Relaxed surfaces of CaSrAlLiMg2N4 (P21/m)

Miller indices refer to the conventional cell with roughly a = 12.1 Å, b = 7.1 Å, c = 6.0 Å, beta = 90.4°. A slab's termination, or an adsorbate's site, needn't be the most stable one. Unless it was free, the lattice is the bulk crystal's, which may come from another functional.

A (100) slab (4 Al, 4 Ca, 4 Li, 8 Mg, 16 N and 4 Sr atoms), relaxed in r2SCAN:
40
Lattice="6.0319 0 0 0 7.0887 0 0 0 27.4741" pbc="T T F"
Sr 0.083 3.645 8.099
Sr 2.857 1.76 8.247
Li 0.222 0.404 9.172
N 2.089 3.811 9.403
N 4.884 1.868 9.544
N 5.427 5.411 9.532
N 2.066 7.023 9.506
Al 1.27 5.413 10.036
Mg 4.051 6.869 10.009
Mg 4.068 3.888 10.121
Mg 1.899 3.319 11.473
Mg 1.966 0.311 11.553
Al 5.015 1.811 11.555
Li 5.356 5.505 11.626
N 1.237 5.356 11.976
N 4.085 0.205 12.119
N 4.028 3.379 12.152
N 0.779 1.818 12.322
Ca 3.073 5.36 13.475
Ca 0.003 3.64 13.685
Ca 6.029 0.096 13.789
Ca 2.959 1.816 13.999
N 5.253 5.362 15.152
N 2.004 6.923 15.322
N 1.947 3.749 15.355
N 4.795 1.812 15.498
Li 0.676 1.961 15.848
Mg 4.066 3.855 15.921
Al 1.017 5.355 15.919
Mg 4.133 6.863 16.001
Mg 1.964 0.344 17.354
Al 4.762 1.868 17.438
Mg 1.981 3.324 17.465
N 0.605 1.867 17.942
N 1.148 5.412 17.93
N 3.966 3.478 17.968
N 3.943 0.267 18.071
Li 5.809 3.949 18.302
Sr 3.175 5.304 19.227
Sr 5.949 0.101 19.375

A (100) slab (4 Al, 4 Ca, 4 Li, 8 Mg, 16 N and 4 Sr atoms), relaxed in r2SCAN with the first 16 atoms held:
40
Lattice="6.0319 0 0 0 7.0887 0 0 0 25.9962" pbc="T T F"
N 1.984 3.717 11.433
N 5.224 5.317 11.424
N 1.984 6.916 11.433
N 4.882 1.772 11.631
Li 0.805 1.772 11.98
Al 1.055 5.317 12.028
Mg 4.056 3.698 12.071
Mg 4.056 6.935 12.071
Mg 1.924 0.161 13.549
Mg 1.924 3.384 13.549
Al 4.927 1.772 13.598
Li 5.176 5.317 13.627
N 1.094 5.317 14
N 3.995 0.175 14.188
N 0.76 1.772 14.192
N 3.995 3.369 14.188
Li 5.211 5.317 7.582
Mg 1.986 0.058 7.674
Mg 1.986 3.487 7.674
Al 4.915 1.772 7.917
N 0.772 1.772 8.2
N 4.002 0.202 8.336
N 4.002 3.342 8.336
N 1.127 5.317 8.287
Ca 3.081 5.317 9.688
Ca 0.025 3.62 9.848
Ca 0.025 7.013 9.848
Ca 2.945 1.772 10.117
Sr 3.059 5.317 15.658
Sr 5.972 0.043 15.95
Sr 5.972 3.502 15.95
Sr 2.871 1.772 16.153
N 4.889 1.772 17.662
N 2.017 3.752 17.667
N 2.017 6.881 17.667
N 5.25 5.317 17.835
Al 1.108 5.317 18.102
Mg 4.035 3.605 18.317
Mg 4.035 7.028 18.317
Li 0.79 1.772 18.399

A (101) slab (8 Al, 8 Ca, 8 Li, 16 Mg, 32 N and 8 Sr atoms), relaxed in r2SCAN with the first 37 atoms held:
80
Lattice="7.0887 0 0 0 13.5312 0 0 0 25.4271" pbc="T T F"
Mg 3.698 5.565 10.642
Mg 6.935 5.565 10.642
Al 5.317 12.442 10.729
N 1.772 4.8 11.181
N 3.72 11.495 11.294
N 6.913 11.495 11.294
N 1.772 0.986 11.445
Ca 0 2.723 11.419
Ca 3.544 2.723 11.419
N 5.317 4.46 11.393
Sr 5.317 9.262 11.365
N 0.175 7.482 11.544
N 3.369 7.482 11.544
Sr 1.772 9.715 11.473
N 5.317 0.646 11.657
Al 1.772 6.535 12.109
Mg 0.153 13.412 12.196
Mg 3.391 13.412 12.196
Li 5.317 6.448 12.345
Li 1.772 4.228 13.082
Al 5.317 4.158 13.328
Mg 3.705 11.131 13.431
Mg 6.928 11.131 13.431
N 3.717 3.209 13.888
N 6.916 3.209 13.888
N 1.772 6.222 14.041
N 1.772 10.353 13.968
Ca 5.317 1.168 14.054
Sr 0 8.127 14.11
Sr 3.544 8.127 14.11
Ca 1.772 1.555 14.167
N 5.317 10.032 14.18
N 5.317 5.901 14.253
N 0.173 13.046 14.333
N 3.371 13.046 14.333
Mg 0.161 5.123 14.79
Mg 3.384 5.123 14.79
Li 1.772 6.984 7.706
Mg 3.655 0.381 8.196
Mg 6.978 0.381 8.196
Al 5.317 6.825 8.3
N 3.696 5.964 8.544
N 6.937 5.964 8.544
Sr 0.005 10.831 8.525
Sr 3.539 10.831 8.525
Ca 5.317 3.791 8.634
N 1.772 13.136 8.565
Ca 1.772 4.214 8.736
N 1.772 9.065 8.84
N 5.317 12.825 8.762
N 5.317 8.621 8.86
N 0.129 2.251 9.053
N 3.415 2.251 9.053
Mg 0.223 7.906 9.462
Mg 3.321 7.906 9.462
Al 1.772 1.337 9.558
Li 5.317 1.25 9.811
Li 1.772 12.485 10.462
Al 1.772 12.083 14.888
Li 5.317 12.025 15.139
Li 1.772 9.735 15.827
Mg 3.759 2.806 15.962
Mg 6.874 2.806 15.962
Al 5.317 9.652 16.08
N 1.772 2.09 16.53
N 5.317 1.667 16.584
N 3.669 8.754 16.605
N 6.964 8.754 16.605
Ca 3.566 0.044 16.817
Ca 7.067 0.044 16.817
N 1.772 11.752 16.836
N 0.152 4.714 16.927
N 3.393 4.714 16.927
Sr 5.317 6.523 16.921
N 5.317 11.413 17.016
Al 1.772 3.862 17.14
Sr 1.772 7.068 17.146
Mg 0.109 10.651 17.428
Mg 3.435 10.651 17.428
Li 5.317 3.547 17.752

A (201) slab (12 Al, 12 Ca, 12 Li, 24 Mg, 48 N and 12 Sr atoms), relaxed in r2SCAN:
120
Lattice="7.0887 0 0 0 17.1221 0 0 0 28.1606" pbc="T T F"
Sr 3.432 9.164 7.724
Ca 3.453 0.435 7.903
Mg 7.043 2.707 8.009
Mg 3.722 3.198 8.038
N 1.937 2.16 8.209
Mg 7.039 11.51 8.187
Mg 3.715 11.982 8.249
N 5.227 1.813 8.312
N 1.921 10.959 8.349
N 5.23 10.608 8.414
N 0.119 4.386 9.394
N 3.391 4.59 9.458
Sr 5.374 6.24 9.483
Al 1.784 3.451 9.648
N 0.116 13.103 9.649
Li 1.389 0.876 9.65
Li 1.451 9.584 9.749
N 3.391 13.286 9.728
Li 5.42 3.25 9.839
Sr 1.742 6.596 9.791
Ca 5.369 14.768 9.788
Al 1.779 12.162 9.865
Al 5.412 0.746 9.954
Al 5.379 9.468 10.018
Li 5.414 11.973 10.044
Ca 1.731 15.084 9.975
N 3.738 8.383 10.111
N 3.763 16.779 10.094
N 6.927 8.401 10.298
N 6.936 16.781 10.286
N 1.764 2.508 11.343
N 5.338 2.075 11.416
N 5.313 10.747 11.545
N 1.757 11.211 11.539
Mg 3.375 1.219 11.57
Mg 0.169 1.207 11.738
Mg 3.369 9.912 11.687
Mg 0.139 9.908 11.821
Sr 3.558 4.314 11.976
Sr 7.079 4.292 11.965
Mg 3.719 7.345 12.113
Ca 0.01 12.865 12.082
Ca 3.552 12.869 12.085
Mg 3.702 15.777 12.097
Mg 6.94 7.347 12.161
Mg 6.944 15.785 12.175
N 1.783 6.438 12.411
N 1.777 14.874 12.421
N 5.33 6.093 12.574
N 5.326 14.52 12.556
N 3.381 0.179 13.544
N 0.201 0.194 13.609
N 3.381 8.858 13.605
N 0.185 8.861 13.657
Al 1.79 7.795 13.843
Al 1.797 16.237 13.825
Sr 5.306 1.937 13.963
Ca 5.296 10.532 13.966
Li 5.275 16.075 14.039
Li 1.73 5.339 14.121
Li 5.309 7.648 14.051
Li 1.765 13.766 14.109
Sr 1.762 2.355 14.197
Ca 1.752 10.882 14.195
Al 5.341 5.177 14.335
Al 5.335 13.619 14.318
N 3.729 12.552 14.503
N 3.745 4.098 14.551
N 6.926 4.113 14.616
N 6.925 12.556 14.556
N 1.782 6.894 15.605
N 1.786 15.321 15.587
N 5.322 6.539 15.739
N 5.327 14.976 15.75
Mg 3.399 5.628 15.986
Mg 0.174 14.068 16.048
Mg 3.395 14.067 16
Mg 0.158 5.636 16.064
Ca 0.008 8.545 16.075
Ca 3.554 8.549 16.079
Sr 3.535 0 16.196
Sr 0.013 17.099 16.185
Mg 3.684 11.506 16.34
Mg 3.713 3.084 16.423
Mg 6.914 11.501 16.473
Mg 6.919 3.072 16.591
N 5.301 10.203 16.622
N 1.768 10.667 16.616
N 1.794 2.216 16.745
N 5.308 1.784 16.817
N 3.392 4.633 17.875
N 3.382 13.013 17.863
N 0.193 13.031 18.049
N 0.219 4.634 18.067
Li 1.869 9.441 18.117
Al 1.834 11.946 18.143
Al 1.867 3.546 18.206
Ca 5.275 6.33 18.186
Li 1.875 1.042 18.322
Al 5.324 9.252 18.295
Ca 1.824 6.646 18.372
N 6.935 8.127 18.433
Li 4.995 11.83 18.411
Sr 5.286 14.817 18.37
Al 5.329 0.841 18.512
Li 4.933 3.416 18.51
N 3.661 8.311 18.512
Sr 1.83 15.174 18.677
N 6.935 16.824 18.703
N 3.664 17.028 18.767
N 1.686 10.806 19.746
N 1.683 2.478 19.849
N 5.465 10.455 19.811
Mg 0.17 9.432 19.912
N 5.481 2.131 19.952
Mg 3.495 9.903 19.973
Mg 0.178 1.093 20.123
Mg 3.499 1.585 20.152
Ca 6.997 3.856 20.257
Sr 6.976 12.249 20.436
